Relaxed structures from a DFT study of these cases:
- an O vacancy with added N near the interface of amorphous HfO2 on amorphous In3GaZn2O8
- an O vacancy near the interface of amorphous HfO2 on amorphous In3GaZn2O8

They can include metastable forms and reference structures, such as a clean host or a free molecule. Learned potentials proposed many of the starting structures, and made any amorphous part.

A periodic cell (Ga10Hf40In30NO159Zn20, net moment 1 μB), relaxed in HSE06:
260
Lattice="11 0 0 0 11 0 0 0 26.6804" pbc="T T T"
O 4.342 5.783 0.325
In 1.719 9.244 0.265
O 5.048 0.03 0.531
O 3.478 8.289 0.718
Ga 0.831 4.078 0.754
O 10.509 5.396 0.917
In 9.639 1.825 0.956
Zn 5.07 1.887 1.109
O 0.408 7.787 1.116
O 7.034 5.311 1.428
Zn 6.904 7.398 1.421
O 7.43 9.674 1.469
O 8.857 7.358 1.564
In 9.611 9.4 1.792
In 1.903 0.944 1.934
O 0.604 2.591 1.913
O 0.699 10.216 1.897
O 1.942 5.068 1.965
In 4.853 9.522 1.959
In 3.662 6.53 2.106
Zn 7.217 0.415 2.304
O 3.563 2.154 2.435
Zn 5.941 4.135 2.444
In 8.899 5.275 2.353
Ga 0.734 6.463 2.4
O 9.236 0.414 2.482
O 6.448 2.289 2.516
O 9.176 3.213 2.771
O 5.38 7.63 2.757
O 3.112 10.412 2.923
Zn 3.027 3.822 3.269
O 2.118 7.364 3.263
O 4.608 5.042 3.442
O 5.767 10.709 3.55
O 10.493 5.983 3.654
In 1.525 9.255 3.692
Zn 4.208 0.847 3.849
O 10.25 9.103 3.882
Zn 7.77 2.445 3.974
In 0.008 3.351 4
O 7.895 5.632 4.241
O 0.658 1.281 4.308
In 9.934 0.121 4.523
In 5.762 6.586 4.662
In 9.226 7.394 4.668
O 1.853 3.994 4.755
O 8.002 0.682 4.944
O 7.27 8.105 4.863
In 6.621 9.941 5.325
O 3.464 1.313 5.51
O 9.807 3.684 5.636
O 7.07 3.1 5.687
O 3.823 6.91 5.668
O 1.834 9.298 5.74
Ga 8.093 4.66 5.855
In 2.604 5.261 6.215
In 1.523 1.102 6.252
O 4.729 9.709 6.322
O 6.319 5.524 6.353
O 10.641 0.013 6.526
O 9.891 7.909 6.549
Ga 3.34 8.47 6.512
Ga 4.253 0.404 6.919
Zn 5.511 3.599 6.878
In 7.617 1.423 6.957
Zn 0.307 9.152 6.976
O 7.427 10.36 7.205
O 5.561 1.574 7.402
O 3.837 4.264 7.493
O 8.816 5.298 7.455
O 1.025 5.505 7.478
In 10.585 3.962 7.655
O 2.731 0.274 7.915
O 0.854 2.237 7.911
Ga 9.147 7.032 7.942
O 9.084 2.301 8.058
Zn 6.367 6.054 8.175
O 2.817 8.102 8.243
In 10.305 0.565 8.561
O 7.538 7.55 8.739
O 6.337 4.08 8.803
O 0.478 9.75 8.86
Zn 1.48 6.709 8.977
In 7.034 9.653 9.093
Zn 2.143 1.916 9.349
O 10.415 7.012 9.283
Zn 5.433 1.324 9.422
In 4.308 4.464 9.539
In 2.615 9.771 9.53
O 5.028 10.391 9.581
O 7.302 1.246 9.718
In 8.035 3.358 9.724
O 9.039 10.031 9.731
O 10.055 4.226 9.773
O 5.271 6.413 9.837
O 3.994 2.456 9.892
O 2.665 5.645 10.252
Ga 10.503 8.79 10.254
O 10.443 1.178 10.508
O 2.323 0.438 10.738
O 1.329 8.026 10.709
Ga 9.807 5.894 10.767
In 7.003 7.039 10.997
O 8.024 5.257 11.135
In 3.773 7.172 11.142
In 8.536 0.571 11.244
O 1.663 2.957 11.176
O 6.653 9.064 11.171
O 9.163 7.652 11.32
O 3.578 9.142 11.532
Ga 5.169 10.126 11.543
In 10.63 3.016 11.552
O 8.545 2.691 11.725
Zn 0.766 0.369 11.847
In 3.554 1.913 11.926
O 4.035 4.054 12.145
In 2.035 4.773 12.114
O 10.796 9.678 12.076
O 5.426 0.891 12.228
O 10.882 5.224 12.155
O 5.392 6.754 12.555
In 1.306 8.307 12.783
Zn 8.053 4.157 12.873
O 8.078 10.718 13.041
O 10.82 1.506 13.142
In 9.11 8.794 13.07
O 2.587 6.589 13.17
Ga 4.978 5.096 13.298
O 2.604 1 13.561
O 5.2 9.869 13.668
N 6.429 4.044 13.816
O 10.681 7.485 13.853
O 1.225 3.921 13.952
Zn 5.861 8.061 13.98
O 7.721 7.758 14.1
Hf 6.348 0.436 14.22
Zn 3.361 10.362 14.325
O 9.2 4.594 14.399
Hf 10.968 5.573 14.36
O 2.217 8.77 14.644
Zn 9.762 0.726 14.671
Hf 1.166 2.022 14.681
O 4.306 5.321 15.039
O 5.194 1.943 15.122
O 8.052 0.5 15.4
Hf 3.121 7.009 15.351
O 0.464 10.945 15.389
O 10.413 2.438 15.649
Zn 8.298 6.739 15.567
O 4.883 7.993 15.673
O 1.475 5.916 15.812
Hf 5.774 3.904 15.857
O 2.431 2.338 16.236
O 10 5.953 16.241
O 5.845 10.768 16.182
O 3.104 10.698 16.286
Hf 9.242 3.872 16.423
O 6.95 5.46 16.361
O 7.449 2.834 16.464
Hf 1.345 9.741 16.679
Hf 4.31 1.187 16.859
O 7.637 7.942 17.071
Hf 5.805 8.94 17.202
Hf 7.774 0.939 17.334
O 2.468 7.832 17.262
O 4.549 3.4 17.37
O 10.783 8.292 17.386
O 0.144 4.118 17.582
Hf 0.637 6.411 17.634
O 9.461 10.7 17.677
Hf 2.036 3.317 17.907
O 8.649 4.685 18.206
O 5.924 1.28 18.329
O 9.247 2.094 18.251
Hf 7.093 6.034 18.338
O 5.305 7.399 18.432
Hf 9.036 8.825 18.352
O 4.488 9.905 18.527
O 7.211 10.036 18.526
O 1.275 10.683 18.477
O 3.347 1.857 18.686
O 2.173 5.193 18.71
O 0.896 2.156 19.132
Hf 10.483 0.585 19.231
O 5.976 4.793 19.264
Hf 10.061 3.695 19.426
Hf 3.621 8.156 19.4
Hf 5.225 2.993 19.459
O 10.689 5.892 19.505
O 8.344 7.202 19.504
O 1.513 7.739 19.765
O 10.013 9.501 20.006
Hf 5.887 10.703 20.036
Hf 2.487 0.683 20.108
O 6.817 2.455 20.519
Hf 1.532 5.796 20.633
O 4.512 1.045 20.738
O 9.829 1.963 20.706
O 8.71 4.512 20.72
O 3.634 6.566 20.658
O 2.714 9.728 20.754
O 5.062 9.036 20.909
O 0.629 0.202 21.009
O 0.481 4.012 21.039
Hf 9.305 6.349 21.137
O 4.295 3.702 21.153
Hf 0.703 9.087 21.197
O 7.312 10.639 21.39
O 2.298 1.94 21.729
O 0.108 6.993 21.884
Hf 7.495 3.499 21.999
Hf 0.313 2.166 22.081
O 8.052 7.614 22.105
Hf 4.39 5.504 22.238
O 6.41 5.218 22.383
O 2.259 5.647 22.535
Hf 3.899 9.151 22.604
Hf 4.154 2.158 22.66
Hf 8.213 9.528 22.667
O 1.963 8.573 22.829
O 10.228 9.409 22.803
O 4.204 0.046 23.127
O 8.856 5.357 23.073
O 6.196 2.37 23.262
O 8.9 2.62 23.281
O 4.794 7.383 23.274
O 4.037 4.057 23.641
O 0.598 0.689 23.724
O 0.426 3.261 23.822
Hf 7.271 6.589 23.8
Hf 1.351 6.874 23.823
O 7.286 8.649 24.266
O 8.62 10.916 24.251
O 3.213 1.836 24.568
Hf 9.718 4.223 24.555
Hf 7.54 1.708 24.673
Hf 10.517 10.258 24.691
O 6.14 0.201 24.942
O 10.938 5.919 24.908
O 3.752 9.213 24.852
O 5.762 5.813 25
O 2.814 6.317 25.044
O 0.593 8.515 25.243
Hf 4.132 0.128 25.27
Hf 1.171 1.911 25.26
O 8.036 3.514 25.482
O 8.425 6.25 25.478
Hf 3.849 4.346 25.607
Hf 4.496 7.402 25.591
Hf 7.302 9.902 26.076
O 10.852 0.58 26.195
O 10.593 3.129 26.211
O 9.304 9.158 26.217
O 2.162 3.522 26.279
Zn 6.76 4.693 26.306
O 5.266 3.199 26.41
Hf 10.032 7.119 26.363
O 2.381 0.299 26.508
O 7.957 0.971 26.628
O 6.049 8.312 26.556

A periodic cell (Ga10Hf40In30NO159Zn20, net moment 1 μB), relaxed in HSE06:
260
Lattice="11 0 0 0 11 0 0 0 26.6804" pbc="T T T"
O 4.337 5.786 0.326
In 1.718 9.248 0.26
O 5.045 0.033 0.528
O 3.475 8.291 0.719
Ga 0.836 4.081 0.752
In 9.64 1.829 0.949
O 10.515 5.401 0.915
Zn 5.069 1.89 1.106
O 0.403 7.794 1.116
O 7.035 5.313 1.425
Zn 6.902 7.401 1.421
O 7.43 9.676 1.468
O 8.856 7.358 1.562
In 9.614 9.399 1.786
In 1.908 0.95 1.934
O 0.607 2.596 1.911
O 0.704 10.221 1.895
O 1.942 5.067 1.973
In 4.854 9.525 1.956
In 3.665 6.532 2.109
Zn 7.221 0.42 2.299
O 3.566 2.163 2.438
Zn 5.94 4.138 2.439
In 8.901 5.278 2.35
Ga 0.735 6.466 2.397
O 9.242 0.415 2.471
O 6.452 2.292 2.51
O 9.183 3.218 2.765
O 5.382 7.634 2.76
O 3.117 10.419 2.923
Zn 3.033 3.828 3.284
O 2.119 7.368 3.26
O 4.615 5.046 3.445
O 5.771 10.713 3.545
O 10.495 5.983 3.653
In 1.53 9.259 3.684
Zn 4.214 0.853 3.849
O 10.252 9.105 3.878
Zn 7.775 2.462 3.964
In 0.023 3.359 3.997
O 7.896 5.633 4.241
O 0.673 1.284 4.298
In 9.945 0.128 4.506
In 5.767 6.583 4.669
In 9.232 7.396 4.67
O 1.867 3.998 4.779
O 8.008 0.687 4.919
O 7.275 8.103 4.866
In 6.625 9.941 5.313
O 3.482 1.323 5.516
O 9.809 3.675 5.625
O 7.069 3.111 5.683
O 3.831 6.91 5.673
O 1.843 9.314 5.732
Ga 8.097 4.665 5.854
In 1.536 1.085 6.241
In 2.636 5.247 6.256
O 4.74 9.713 6.32
O 6.336 5.533 6.371
O 10.643 0.015 6.512
Ga 3.345 8.476 6.506
O 9.903 7.903 6.552
Ga 4.271 0.41 6.924
In 7.64 1.425 6.913
Zn 5.527 3.607 6.93
Zn 0.315 9.155 6.968
O 7.446 10.365 7.191
O 5.592 1.575 7.399
O 8.843 5.29 7.448
O 1.037 5.494 7.497
In 10.595 3.961 7.639
O 3.877 4.308 7.567
O 2.741 0.267 7.906
O 0.855 2.231 7.899
Ga 9.168 7.019 7.947
O 9.094 2.296 8.038
Zn 6.339 6.069 8.191
O 2.813 8.11 8.232
In 10.32 0.57 8.554
O 7.565 7.535 8.756
O 0.487 9.763 8.848
O 6.366 4.095 8.853
Zn 1.508 6.709 8.988
In 7.057 9.633 9.068
Zn 2.164 1.916 9.319
O 10.436 7.011 9.292
Zn 5.467 1.309 9.415
In 2.623 9.769 9.533
O 5.064 10.382 9.555
In 8.061 3.324 9.699
In 4.34 4.447 9.655
O 9.057 10.042 9.712
O 7.33 1.288 9.766
O 4.005 2.411 9.839
O 10.002 4.248 9.787
O 5.311 6.428 9.858
Ga 10.52 8.804 10.248
O 2.682 5.693 10.274
O 10.411 1.215 10.505
O 2.309 0.446 10.722
O 1.327 8.069 10.717
Ga 9.833 5.92 10.792
In 7.009 7.085 11.042
O 1.682 2.984 11.134
In 3.815 7.185 11.184
O 6.724 9.141 11.169
In 8.548 0.543 11.25
O 8.043 5.285 11.325
O 9.17 7.664 11.315
In 10.673 3.037 11.547
O 3.605 9.17 11.511
Ga 5.199 10.144 11.531
Zn 0.772 0.383 11.844
O 8.558 2.745 11.794
In 3.572 1.921 11.897
O 4.096 4.034 12.003
In 2.112 4.768 12.132
O 10.921 5.226 12.143
O 10.79 9.7 12.079
O 5.449 0.907 12.211
O 5.441 6.875 12.533
In 1.315 8.323 12.79
Ga 8.05 4.161 12.854
O 10.829 1.527 13.127
In 9.125 8.813 13.077
O 8.116 10.757 13.065
O 2.593 6.602 13.191
Zn 5.053 5.116 13.256
O 2.598 1.014 13.538
O 5.208 9.91 13.678
N 6.495 3.935 13.793
O 10.689 7.473 13.835
O 1.247 3.923 13.933
Zn 5.862 8.095 13.988
O 7.732 7.799 14.109
Hf 6.343 0.475 14.227
O 9.157 4.594 14.274
Hf 10.978 5.566 14.338
Zn 3.361 10.379 14.32
Zn 9.746 0.754 14.648
O 2.21 8.791 14.649
Hf 1.17 2.021 14.682
O 5.144 1.943 15.112
O 4.303 5.316 15.129
Hf 3.138 6.978 15.34
O 8.049 0.501 15.404
O 0.453 10.979 15.393
O 10.39 2.5 15.597
Zn 8.286 6.762 15.563
O 4.87 8.021 15.666
Hf 5.71 3.925 15.8
O 1.453 5.928 15.798
O 2.422 2.365 16.237
O 9.965 5.906 16.177
O 5.851 10.795 16.2
O 6.99 5.414 16.332
O 3.091 10.718 16.285
Hf 9.178 3.869 16.427
O 7.415 2.814 16.468
Hf 1.347 9.74 16.657
Hf 4.313 1.196 16.87
O 7.618 7.931 17.067
Hf 5.79 8.948 17.202
Hf 7.753 0.938 17.332
O 2.455 7.828 17.263
O 4.593 3.373 17.375
O 10.757 8.272 17.363
O 0.128 4.127 17.58
Hf 0.628 6.406 17.624
O 9.441 10.694 17.68
Hf 2.013 3.321 17.911
O 9.25 2.102 18.222
O 8.639 4.685 18.212
Hf 7.072 6.03 18.318
O 5.915 1.263 18.354
O 5.287 7.394 18.415
Hf 9.021 8.817 18.35
O 4.47 9.902 18.524
O 7.196 10.017 18.532
O 1.265 10.674 18.466
O 3.335 1.871 18.69
O 2.162 5.202 18.7
O 0.881 2.149 19.121
Hf 10.476 0.579 19.219
O 5.967 4.805 19.276
Hf 10.053 3.691 19.42
Hf 3.6 8.149 19.384
Hf 5.226 2.995 19.456
O 10.677 5.893 19.5
O 8.321 7.189 19.494
O 1.497 7.737 19.759
O 10.004 9.487 20.001
Hf 5.878 10.695 20.038
Hf 2.481 0.679 20.101
O 6.816 2.464 20.52
Hf 1.52 5.796 20.63
O 3.618 6.564 20.65
O 4.503 1.042 20.738
O 9.821 1.955 20.692
O 8.713 4.506 20.725
O 2.704 9.723 20.747
O 5.053 9.029 20.905
O 0.62 0.197 20.999
O 0.481 4.004 21.026
Hf 9.292 6.349 21.127
O 4.286 3.7 21.15
Hf 0.694 9.083 21.193
O 7.305 10.643 21.39
O 2.289 1.933 21.724
O 0.097 6.989 21.88
Hf 7.487 3.504 22.003
Hf 0.304 2.16 22.073
O 8.043 7.615 22.101
Hf 4.382 5.503 22.229
O 6.401 5.222 22.382
O 2.25 5.645 22.531
Hf 3.892 9.148 22.598
Hf 4.147 2.156 22.654
Hf 8.206 9.529 22.665
O 1.955 8.571 22.825
O 10.221 9.409 22.8
O 4.2 0.042 23.124
O 8.846 5.358 23.073
O 6.19 2.371 23.262
O 8.896 2.619 23.276
O 4.784 7.381 23.272
O 4.032 4.059 23.636
O 0.593 0.689 23.718
O 0.421 3.259 23.813
Hf 7.265 6.591 23.798
Hf 1.347 6.873 23.82
O 8.616 10.916 24.249
O 7.279 8.65 24.265
Hf 9.716 4.221 24.549
O 3.208 1.834 24.562
Hf 7.536 1.708 24.67
Hf 10.513 10.258 24.686
O 6.137 0.201 24.94
O 10.932 5.919 24.904
O 3.743 9.213 24.851
O 5.758 5.815 25.001
O 2.809 6.318 25.044
O 0.589 8.515 25.241
Hf 4.128 0.128 25.266
Hf 1.168 1.913 25.253
O 8.035 3.514 25.478
O 8.42 6.255 25.477
Hf 3.85 4.349 25.603
Hf 4.49 7.405 25.59
Hf 7.3 9.903 26.075
O 10.85 0.583 26.189
O 10.595 3.133 26.207
O 9.301 9.159 26.214
O 2.162 3.524 26.274
Zn 6.761 4.696 26.303
O 5.266 3.201 26.407
Hf 10.03 7.119 26.359
O 2.38 0.304 26.505
O 7.955 0.973 26.625
O 6.045 8.315 26.557

A periodic cell (Ga10Hf40In30NO159Zn20, charge -1), relaxed in HSE06:
260
Lattice="11 0 0 0 11 0 0 0 26.6804" pbc="T T T"
O 4.326 5.794 0.319
In 1.715 9.254 0.251
O 5.042 0.039 0.528
O 3.468 8.296 0.721
Ga 0.831 4.085 0.751
In 9.636 1.832 0.95
O 10.512 5.407 0.915
Zn 5.072 1.895 1.108
O 0.398 7.8 1.112
O 7.033 5.313 1.425
Zn 6.897 7.401 1.417
O 7.428 9.681 1.467
O 8.85 7.359 1.558
In 9.609 9.399 1.787
In 1.909 0.954 1.934
O 0.605 2.599 1.91
O 0.701 10.226 1.889
O 1.939 5.069 1.972
In 4.856 9.525 1.953
In 3.665 6.534 2.109
Zn 7.221 0.421 2.308
O 3.567 2.164 2.441
Zn 5.947 4.136 2.446
In 8.899 5.278 2.353
Ga 0.73 6.469 2.391
O 9.241 0.415 2.475
O 6.452 2.292 2.523
O 9.18 3.216 2.766
O 5.381 7.633 2.759
O 3.119 10.422 2.918
Zn 3.035 3.83 3.286
O 2.114 7.37 3.253
O 4.617 5.046 3.442
O 5.775 10.707 3.548
O 10.491 5.988 3.65
In 1.527 9.263 3.673
Zn 4.22 0.85 3.852
O 10.249 9.101 3.875
Zn 7.779 2.46 3.986
In 0.027 3.351 4.002
O 7.892 5.622 4.244
O 0.681 1.273 4.29
In 9.945 0.124 4.51
In 5.772 6.577 4.678
In 9.235 7.391 4.682
O 1.867 4.004 4.777
O 8.011 0.683 4.938
O 7.281 8.102 4.854
In 6.633 9.938 5.324
O 3.495 1.322 5.52
O 9.808 3.661 5.621
O 7.072 3.1 5.706
O 3.83 6.905 5.653
O 1.85 9.317 5.715
Ga 8.094 4.66 5.866
In 1.548 1.059 6.235
In 2.638 5.244 6.267
O 4.742 9.711 6.304
O 6.347 5.539 6.387
Ga 3.351 8.474 6.49
O 10.653 10.997 6.502
O 9.92 7.89 6.559
Ga 4.28 0.403 6.934
In 7.64 1.406 6.954
Zn 5.537 3.592 6.956
Zn 0.338 9.135 6.97
O 7.443 10.342 7.208
O 5.596 1.56 7.423
O 8.864 5.288 7.44
O 1.042 5.478 7.511
In 10.594 3.946 7.649
O 3.895 4.323 7.57
O 2.747 0.236 7.899
O 0.868 2.219 7.878
O 9.109 2.287 8.049
Ga 9.19 7.01 7.965
Zn 6.362 6.055 8.224
O 2.818 8.092 8.204
In 10.338 0.548 8.543
O 7.585 7.518 8.763
O 0.509 9.747 8.833
O 6.381 4.08 8.861
Zn 1.529 6.695 9.013
In 7.065 9.594 9.098
Zn 2.174 1.879 9.299
O 10.449 6.99 9.315
Zn 5.476 1.263 9.466
In 2.662 9.718 9.55
O 5.067 10.329 9.575
O 7.356 1.238 9.741
In 8.054 3.3 9.742
In 4.345 4.435 9.667
O 9.081 10.005 9.702
O 4.008 2.392 9.798
O 9.984 4.248 9.793
O 5.352 6.406 9.909
Ga 10.554 8.781 10.237
O 2.706 5.702 10.287
O 10.462 1.198 10.479
O 2.343 0.413 10.709
O 1.369 8.073 10.691
Ga 9.808 5.886 10.834
O 1.692 2.98 11.107
In 7.034 7.041 11.132
In 8.603 0.515 11.231
O 6.74 9.113 11.215
In 3.884 7.12 11.284
O 9.172 7.628 11.329
O 8.028 5.214 11.428
In 10.683 3.029 11.538
O 3.644 9.117 11.573
Ga 5.221 10.133 11.586
Zn 0.808 0.37 11.839
O 8.594 2.695 11.783
In 3.558 1.925 11.867
O 4.097 4.037 11.944
O 10.837 9.675 12.048
O 5.462 0.954 12.091
In 2.123 4.755 12.137
O 10.947 5.207 12.146
O 5.502 6.776 12.633
In 1.358 8.323 12.775
Ga 7.956 3.999 12.966
O 10.867 1.535 13.097
In 9.169 8.806 13.078
O 8.291 10.769 13.077
Zn 5.228 4.885 13.231
O 2.619 6.599 13.181
O 2.6 1.012 13.519
O 5.29 10.078 13.678
N 6.451 3.401 13.824
O 10.727 7.455 13.817
O 1.268 3.915 13.942
Zn 5.899 8.211 13.962
Hf 6.296 0.869 14.146
O 7.752 7.813 14.095
O 9.151 4.579 14.285
Hf 10.976 5.542 14.334
Zn 3.418 10.397 14.321
Zn 9.702 0.718 14.521
O 2.245 8.79 14.632
Hf 1.153 2.001 14.693
O 4.36 5.31 15.066
O 4.932 1.908 15.213
O 7.98 0.759 15.303
Hf 3.181 6.96 15.298
O 0.414 10.954 15.355
Zn 8.268 6.742 15.534
O 10.382 2.505 15.577
O 4.874 8.073 15.627
Hf 5.717 3.896 15.759
O 1.474 5.941 15.782
O 9.969 5.905 16.172
O 2.356 2.314 16.287
O 6.978 5.425 16.315
O 3.092 10.688 16.279
O 5.926 10.873 16.275
Hf 9.167 3.857 16.425
O 7.36 2.858 16.598
Hf 1.339 9.733 16.624
Hf 4.285 1.147 16.965
O 7.607 7.953 17.039
Hf 5.789 8.995 17.174
Hf 7.7 0.942 17.284
O 2.463 7.835 17.264
O 10.752 8.28 17.345
O 4.562 3.367 17.388
O 0.128 4.138 17.579
Hf 0.626 6.411 17.597
O 9.395 10.708 17.633
Hf 2.019 3.329 17.92
O 9.262 2.116 18.2
O 8.637 4.712 18.21
Hf 7.059 6.046 18.284
Hf 9.005 8.829 18.326
O 5.917 1.275 18.422
O 5.27 7.436 18.391
O 1.243 10.689 18.437
O 4.446 9.956 18.512
O 7.183 10 18.565
O 3.323 1.898 18.744
O 2.149 5.229 18.698
O 0.874 2.162 19.132
Hf 10.458 0.597 19.178
O 5.95 4.85 19.275
Hf 3.579 8.171 19.342
Hf 5.22 3.034 19.445
Hf 10.04 3.701 19.406
O 10.666 5.912 19.494
O 8.308 7.205 19.476
O 1.475 7.759 19.755
O 9.989 9.508 19.976
Hf 5.873 10.717 20.045
Hf 2.459 0.693 20.12
O 6.798 2.513 20.543
Hf 1.502 5.817 20.614
O 3.601 6.599 20.639
O 9.801 1.965 20.678
O 8.709 4.52 20.727
O 2.684 9.735 20.742
O 4.487 1.05 20.768
O 5.037 9.048 20.897
O 0.594 0.212 20.988
O 0.468 4.018 21.025
O 4.257 3.72 21.141
Hf 9.277 6.366 21.1
Hf 0.673 9.1 21.177
O 7.286 10.675 21.419
O 2.269 1.941 21.742
O 0.075 7.004 21.876
Hf 7.484 3.533 22.016
Hf 0.277 2.176 22.058
O 8.031 7.627 22.097
Hf 4.363 5.52 22.205
O 6.383 5.244 22.38
O 2.238 5.663 22.52
Hf 4.139 2.169 22.645
Hf 3.876 9.158 22.58
Hf 8.19 9.54 22.667
O 1.936 8.586 22.819
O 10.204 9.425 22.794
O 4.184 0.047 23.131
O 8.826 5.359 23.075
O 6.181 2.391 23.277
O 8.897 2.622 23.28
O 4.765 7.396 23.271
O 4.022 4.079 23.628
O 0.58 0.698 23.715
O 0.411 3.27 23.811
Hf 7.255 6.6 23.793
Hf 1.336 6.887 23.807
O 7.268 8.658 24.268
O 8.604 10.921 24.256
Hf 9.71 4.23 24.547
O 3.204 1.849 24.563
Hf 7.529 1.717 24.669
Hf 10.505 10.267 24.68
O 6.13 0.209 24.941
O 10.922 5.93 24.898
O 3.723 9.222 24.859
O 5.751 5.828 25.001
O 2.796 6.329 25.04
Hf 1.16 1.923 25.244
O 0.578 8.525 25.238
Hf 4.12 0.137 25.261
O 8.028 3.524 25.477
O 8.411 6.266 25.478
Hf 3.842 4.357 25.594
Hf 4.477 7.415 25.584
Hf 7.291 9.912 26.075
O 10.843 0.591 26.185
O 10.587 3.14 26.208
O 9.293 9.165 26.215
O 2.153 3.535 26.268
Zn 6.752 4.705 26.3
O 5.257 3.212 26.411
Hf 10.022 7.127 26.355
O 2.373 0.314 26.505
O 7.946 0.983 26.629
O 6.032 8.325 26.561
